Relaxed structures: P4/nmm LaOCl(001) on Imma MgB7(010)

6 cells of LaOCl(001) on 2 of MgB7(010), with [100] along [001]; the film is strained by −1.3% and −3.2% in the plane and +2.7% along its normal. The learned potential PET-MAD placed the film on the substrate, for up to three pairs of terminations. DFT then relaxed up to 6 Å on each side of the interface, with the rest of the substrate held and the rest of the film rigid, and the same atoms of each slab alone.

The interface (224 B, 36 Cl, 36 La, 32 Mg and 36 O atoms), relaxed in r2SCAN+rVV10:
364
Lattice="0 8.0925 0 -11.909 0 0 0 0 56" pbc="T T F"
Mg -7.411 1.989 6.894
Mg -1.456 1.989 6.894
Mg -5.974 5.217 7.365
Mg -0.02 5.217 7.365
B -5.965 7.854 7.807
B -0.011 7.854 7.807
B -8.909 4.261 7.878
B -2.955 4.261 7.878
B -11.88 3.065 8.12
B -5.925 3.065 8.12
B -8.952 0.984 8.265
B -2.997 0.984 8.265
B -11.883 1.389 8.566
B -5.928 1.389 8.566
B -8.94 2.672 8.568
B -2.985 2.672 8.568
B -7.411 0.346 8.662
B -1.456 0.346 8.662
B -10.451 0.353 8.658
B -4.497 0.353 8.658
B -10.388 3.699 8.663
B -7.455 3.698 8.693
B -4.434 3.699 8.663
B -1.501 3.698 8.693
B -9.858 5.392 8.856
B -7.998 5.39 8.866
B -3.904 5.392 8.856
B -2.043 5.39 8.866
B -10.96 6.776 8.88
B -6.895 6.773 8.887
B -5.006 6.776 8.88
B -0.94 6.773 8.887
B -10.977 1.325 10.151
B -6.882 1.327 10.162
B -5.022 1.325 10.151
B -0.928 1.327 10.162
B -9.859 2.719 10.163
B -7.999 2.719 10.181
B -3.904 2.719 10.163
B -2.045 2.719 10.181
B -10.394 4.409 10.325
B -7.463 4.406 10.341
B -4.439 4.409 10.325
B -1.508 4.406 10.341
B -10.438 7.732 10.327
B -7.427 7.734 10.332
B -4.483 7.732 10.327
B -1.473 7.734 10.332
B -8.93 5.47 10.378
B -2.976 5.47 10.378
B -5.954 6.676 10.392
B 0.001 6.676 10.392
B -11.907 4.97 11.012
B -5.953 4.97 11.012
B -8.931 7.168 11.016
B -2.977 7.168 11.016
B -11.908 0.204 11.228
B -5.953 0.204 11.228
B -8.932 3.841 11.229
B -2.978 3.841 11.229
Mg -8.932 1.097 12.094
Mg -2.977 1.097 12.094
Mg -5.955 2.95 12.094
Mg 0 2.95 12.094
Mg -10.42 6.069 12.094
Mg -7.443 6.069 12.094
Mg -4.466 6.069 12.094
Mg -1.489 6.069 12.094
B -5.955 0.198 12.965
B 0 0.198 12.965
B -8.932 3.848 12.965
B -2.977 3.848 12.965
B -5.955 4.98 13.222
B 0 4.98 13.222
B -8.932 7.159 13.222
B -2.977 7.159 13.222
B -8.932 5.473 13.837
B -2.977 5.473 13.837
B -5.955 6.666 13.837
B 0 6.666 13.837
B -10.403 4.408 13.884
B -7.461 4.408 13.884
B -4.448 4.408 13.884
B -1.506 4.408 13.884
B -10.438 7.731 13.884
B -7.426 7.731 13.884
B -4.483 7.731 13.884
B -1.471 7.731 13.884
B -10.982 1.322 14.032
B -6.881 1.322 14.032
B -5.027 1.322 14.032
B -0.927 1.322 14.032
B -9.859 2.724 14.032
B -8.005 2.724 14.032
B -3.904 2.724 14.032
B -2.05 2.724 14.032
B -9.859 5.368 15.365
B -8.005 5.368 15.365
B -3.904 5.368 15.365
B -2.05 5.368 15.365
B -10.982 6.771 15.365
B -6.881 6.771 15.365
B -5.027 6.771 15.365
B -0.927 6.771 15.365
B -10.438 0.361 15.513
B -7.426 0.361 15.513
B -4.483 0.361 15.513
B -1.471 0.361 15.513
B -10.403 3.685 15.513
B -7.461 3.685 15.513
B -4.448 3.685 15.513
B -1.506 3.685 15.513
B -5.955 1.427 15.559
B 0 1.427 15.559
B -8.932 2.619 15.559
B -2.977 2.619 15.559
B -8.932 0.934 16.175
B -2.977 0.934 16.175
B -5.955 3.113 16.175
B 0 3.113 16.175
B -8.932 4.244 16.431
B -2.977 4.244 16.431
B -5.955 7.894 16.431
B 0 7.894 16.431
Mg -10.42 2.023 17.302
Mg -7.443 2.023 17.302
Mg -4.466 2.023 17.302
Mg -1.489 2.023 17.302
Mg -5.955 5.143 17.302
Mg 0 5.143 17.302
Mg -8.932 6.996 17.302
Mg -2.977 6.996 17.302
B -8.932 4.244 18.173
B -2.977 4.244 18.173
B -5.955 7.894 18.173
B 0 7.894 18.173
B -8.932 0.934 18.43
B -2.977 0.934 18.43
B -5.955 3.113 18.43
B 0 3.113 18.43
B -5.955 1.427 19.046
B 0 1.427 19.046
B -8.932 2.619 19.046
B -2.977 2.619 19.046
B -10.438 0.361 19.092
B -7.426 0.361 19.092
B -4.484 0.361 19.092
B -1.471 0.361 19.092
B -10.403 3.685 19.092
B -7.461 3.685 19.092
B -4.448 3.685 19.092
B -1.506 3.685 19.092
B -9.859 5.368 19.24
B -8.005 5.368 19.24
B -3.904 5.368 19.24
B -2.05 5.368 19.24
B -10.982 6.771 19.24
B -6.881 6.771 19.24
B -5.027 6.771 19.24
B -0.927 6.771 19.24
B -10.982 1.322 20.573
B -6.881 1.322 20.573
B -5.027 1.322 20.573
B -0.927 1.322 20.573
B -9.859 2.724 20.573
B -8.005 2.724 20.573
B -3.904 2.724 20.573
B -2.05 2.724 20.573
B -10.403 4.408 20.721
B -7.461 4.408 20.721
B -4.448 4.408 20.721
B -1.506 4.408 20.721
B -10.438 7.731 20.721
B -7.426 7.731 20.721
B -4.483 7.731 20.721
B -1.471 7.731 20.721
B -8.932 5.473 20.767
B -2.977 5.473 20.767
B -5.955 6.666 20.767
B 0 6.666 20.767
B -5.955 4.98 21.383
B 0 4.98 21.383
B -8.932 7.159 21.383
B -2.977 7.159 21.383
B -5.955 0.198 21.639
B 0 0.198 21.639
B -8.932 3.848 21.639
B -2.977 3.848 21.639
Mg -8.932 1.097 22.51
Mg -2.977 1.097 22.51
Mg -5.955 2.95 22.51
Mg 0 2.95 22.51
Mg -10.42 6.069 22.51
Mg -7.443 6.069 22.51
Mg -4.466 6.069 22.51
Mg -1.489 6.069 22.51
B -5.967 0.217 23.378
B 0 0.22 23.399
B -8.933 3.838 23.384
B -2.982 3.837 23.428
B -11.907 4.977 23.629
B -5.956 4.98 23.639
B -8.929 7.163 23.629
B -2.979 7.165 23.619
B -8.928 5.465 24.236
B -2.976 5.477 24.232
B -5.963 6.677 24.247
B 0 6.671 24.23
B -10.399 4.407 24.292
B -7.462 4.412 24.306
B -4.465 4.406 24.304
B -1.495 4.403 24.294
B -10.434 7.739 24.273
B -7.426 7.734 24.312
B -4.495 7.741 24.257
B -1.474 7.738 24.278
B -5.035 1.335 24.436
B -10.977 1.337 24.462
B -6.894 1.327 24.472
B -0.928 1.331 24.468
B -9.857 2.728 24.469
B -7.999 2.727 24.469
B -3.91 2.718 24.494
B -2.05 2.72 24.491
B -9.847 5.364 25.747
B -3.916 5.4 25.747
B -2.028 5.397 25.745
B -10.939 6.739 25.743
B -0.953 6.749 25.745
B -4.47 0.372 25.846
B -7.992 5.367 25.761
B -6.879 6.773 25.782
B -5.036 6.788 25.751
B -10.4 0.364 25.926
B -1.493 0.365 25.939
B -7.426 0.358 25.98
B -11.904 1.391 26.048
B -5.976 1.364 26.023
B -8.9 2.612 25.993
B -10.359 3.696 25.951
B -7.481 3.688 25.958
B -4.429 3.693 25.999
B -1.493 3.681 25.971
B -2.958 2.61 26.076
B -11.882 3.043 26.332
B -5.972 3.043 26.312
B -11.897 7.891 26.52
B -8.933 0.966 26.593
B -2.953 0.976 26.553
B -2.957 4.25 26.602
B -5.897 7.907 26.841
B -8.944 4.284 26.871
Mg -8.782 6.956 27.383
Mg -3.277 7.074 27.363
Mg -4.603 1.61 27.822
Mg -9.728 2.46 28.05
Cl -11.68 2.549 29.605
Cl -11.657 6.569 29.586
Cl -7.454 2.521 29.74
Cl -3.636 6.302 29.687
Cl -7.648 6.502 29.687
Cl -3.724 2.698 29.794
La -9.614 0.453 31.037
La -1.687 0.461 31.041
La -9.607 4.541 31.031
La -5.681 0.446 31.068
La -1.666 4.535 31.117
La -5.677 4.511 31.154
O -11.619 0.473 32.299
O -7.649 0.457 32.338
O -3.663 0.458 32.289
O -9.631 2.494 32.265
O -1.678 2.484 32.298
O -11.597 4.525 32.331
O -9.632 6.543 32.304
O -5.662 6.543 32.345
O -1.683 6.554 32.325
O -5.654 2.48 32.375
O -7.663 4.524 32.371
O -3.66 4.525 32.395
La -11.598 2.489 33.553
La -7.66 2.483 33.576
La -3.665 2.48 33.587
La -7.657 6.544 33.601
La -11.603 6.551 33.572
La -3.67 6.55 33.602
Cl -9.631 0.47 34.943
Cl -5.662 0.47 34.943
Cl -1.692 0.47 34.943
Cl -9.631 4.517 34.943
Cl -5.662 4.517 34.943
Cl -1.692 4.517 34.943
Cl -11.616 2.495 36.79
Cl -7.646 2.495 36.79
Cl -3.676 2.495 36.79
Cl -11.616 6.541 36.79
Cl -7.646 6.541 36.79
Cl -3.676 6.541 36.79
La -9.631 0.471 38.15
La -5.662 0.471 38.15
La -1.692 0.471 38.15
La -9.631 4.518 38.15
La -5.662 4.518 38.15
La -1.692 4.518 38.15
O -11.616 0.472 39.409
O -7.647 0.472 39.409
O -3.677 0.472 39.409
O -9.631 2.494 39.401
O -5.662 2.494 39.401
O -1.692 2.494 39.401
O -11.616 4.518 39.409
O -7.647 4.518 39.409
O -3.677 4.518 39.409
O -9.631 6.54 39.401
O -5.662 6.54 39.401
O -1.692 6.54 39.401
La -11.616 2.494 40.661
La -7.647 2.494 40.661
La -3.677 2.494 40.661
La -11.616 6.54 40.661
La -7.647 6.54 40.661
La -3.677 6.54 40.661
Cl -9.631 0.47 42.021
Cl -5.662 0.47 42.021
Cl -1.692 0.47 42.021
Cl -9.631 4.517 42.021
Cl -5.662 4.517 42.021
Cl -1.692 4.517 42.021
Cl -11.616 2.495 43.868
Cl -7.646 2.495 43.868
Cl -3.676 2.495 43.868
Cl -11.616 6.541 43.868
Cl -7.646 6.541 43.868
Cl -3.676 6.541 43.868
La -9.628 0.472 45.242
La -5.659 0.472 45.242
La -1.689 0.472 45.242
La -9.628 4.519 45.242
La -5.659 4.519 45.242
La -1.689 4.519 45.242
O -11.611 0.472 46.499
O -7.641 0.472 46.499
O -3.671 0.472 46.499
O -9.626 2.495 46.488
O -5.656 2.495 46.488
O -1.686 2.495 46.488
O -11.611 4.518 46.499
O -7.641 4.518 46.499
O -3.671 4.518 46.499
O -9.626 6.542 46.488
O -5.656 6.542 46.488
O -1.686 6.542 46.488
La -11.614 2.494 47.749
La -7.644 2.494 47.749
La -3.674 2.494 47.749
La -11.614 6.541 47.749
La -7.644 6.541 47.749
La -3.674 6.541 47.749
Cl -9.629 0.472 49.193
Cl -5.659 0.472 49.193
Cl -1.69 0.472 49.193
Cl -9.629 4.519 49.193
Cl -5.659 4.519 49.193
Cl -1.69 4.519 49.193

The strained slab of P4/nmm LaOCl(001) alone (36 Cl, 36 La and 36 O atoms), relaxed in r2SCAN+rVV10:
108
Lattice="0 8.0925 0 -11.909 0 0 0 0 33.6" pbc="T T F"
Cl -11.707 2.47 7.036
Cl -7.737 2.471 7.035
Cl -3.768 2.471 7.035
Cl -11.707 6.517 7.035
Cl -7.737 6.517 7.035
Cl -3.767 6.518 7.035
La -9.722 0.447 8.466
La -5.752 0.447 8.466
La -1.783 0.446 8.466
La -9.722 4.493 8.466
La -5.753 4.493 8.466
La -1.783 4.493 8.466
O -11.706 0.447 9.726
O -7.736 0.447 9.725
O -3.767 0.447 9.726
O -9.721 2.47 9.714
O -5.752 2.471 9.714
O -1.782 2.471 9.715
O -11.706 4.493 9.726
O -7.736 4.494 9.726
O -3.767 4.493 9.725
O -9.721 6.517 9.714
O -5.751 6.517 9.714
O -1.782 6.517 9.714
La -11.706 2.471 10.975
La -7.737 2.471 10.974
La -3.767 2.471 10.975
La -11.706 6.517 10.974
La -7.737 6.517 10.974
La -3.767 6.517 10.975
Cl -9.722 0.447 12.339
Cl -5.753 0.447 12.339
Cl -1.783 0.447 12.339
Cl -9.722 4.493 12.339
Cl -5.753 4.493 12.339
Cl -1.783 4.493 12.339
Cl -11.707 2.471 14.186
Cl -7.737 2.471 14.186
Cl -3.768 2.471 14.186
Cl -11.707 6.517 14.186
Cl -7.737 6.517 14.186
Cl -3.768 6.517 14.186
La -9.722 0.448 15.545
La -5.753 0.448 15.545
La -1.783 0.448 15.545
La -9.722 4.494 15.545
La -5.753 4.494 15.545
La -1.783 4.494 15.545
O -11.707 0.448 16.805
O -7.738 0.448 16.805
O -3.768 0.448 16.805
O -9.722 2.471 16.796
O -5.753 2.471 16.796
O -1.783 2.471 16.796
O -11.707 4.494 16.805
O -7.738 4.494 16.805
O -3.768 4.494 16.805
O -9.722 6.517 16.796
O -5.753 6.517 16.796
O -1.783 6.517 16.796
La -11.707 2.471 18.056
La -7.738 2.471 18.056
La -3.768 2.471 18.056
La -11.707 6.517 18.056
La -7.738 6.517 18.056
La -3.768 6.517 18.056
Cl -9.722 0.447 19.416
Cl -5.753 0.447 19.416
Cl -1.783 0.447 19.416
Cl -9.722 4.493 19.416
Cl -5.753 4.493 19.416
Cl -1.783 4.493 19.416
Cl -11.707 2.471 21.263
Cl -7.737 2.471 21.263
Cl -3.768 2.471 21.263
Cl -11.707 6.517 21.263
Cl -7.737 6.517 21.263
Cl -3.768 6.517 21.263
La -9.72 0.449 22.638
La -5.75 0.449 22.638
La -1.78 0.449 22.638
La -9.72 4.495 22.638
La -5.75 4.495 22.638
La -1.78 4.495 22.638
O -11.702 0.449 23.895
O -7.732 0.449 23.895
O -3.762 0.449 23.895
O -9.717 2.472 23.884
O -5.747 2.472 23.884
O -1.777 2.472 23.884
O -11.702 4.495 23.895
O -7.732 4.495 23.895
O -3.762 4.495 23.895
O -9.717 6.518 23.884
O -5.747 6.518 23.884
O -1.777 6.518 23.884
La -11.705 2.471 25.144
La -7.735 2.471 25.144
La -3.765 2.471 25.144
La -11.705 6.517 25.144
La -7.735 6.517 25.144
La -3.765 6.517 25.144
Cl -9.72 0.449 26.589
Cl -5.75 0.449 26.589
Cl -1.781 0.449 26.589
Cl -9.72 4.495 26.589
Cl -5.75 4.495 26.589
Cl -1.781 4.495 26.589
